Relaxed crystal structures

Rb2NaMnF6 (I4/mmm), relaxed in r2SCAN:
{"group": "I4/mmm", "cell": {"a": 5.873, "c": 8.706}, "sites": [["Rb", "4d", 0, 0.5, 0.25], ["Na", "2a", 0, 0, 0], ["Mn", "2b", 0, 0, 0.5], ["F", "4e", 0, 0, 0.2586], ["F", "8h", 0.2751, 0.2751, 0]]}

GaIrO4 (I41md), relaxed in r2SCAN:
{"group": "I4_1md", "cell": {"a": 6.349, "c": 6.137}, "sites": [["Ga", "4a", 0, 0, 0], ["Ir", "4a", 0, 0, 0.4872], ["O", "8b", 0, 0.1948, 0.2429], ["O", "8b", 0, 0.1953, 0.7396]]}
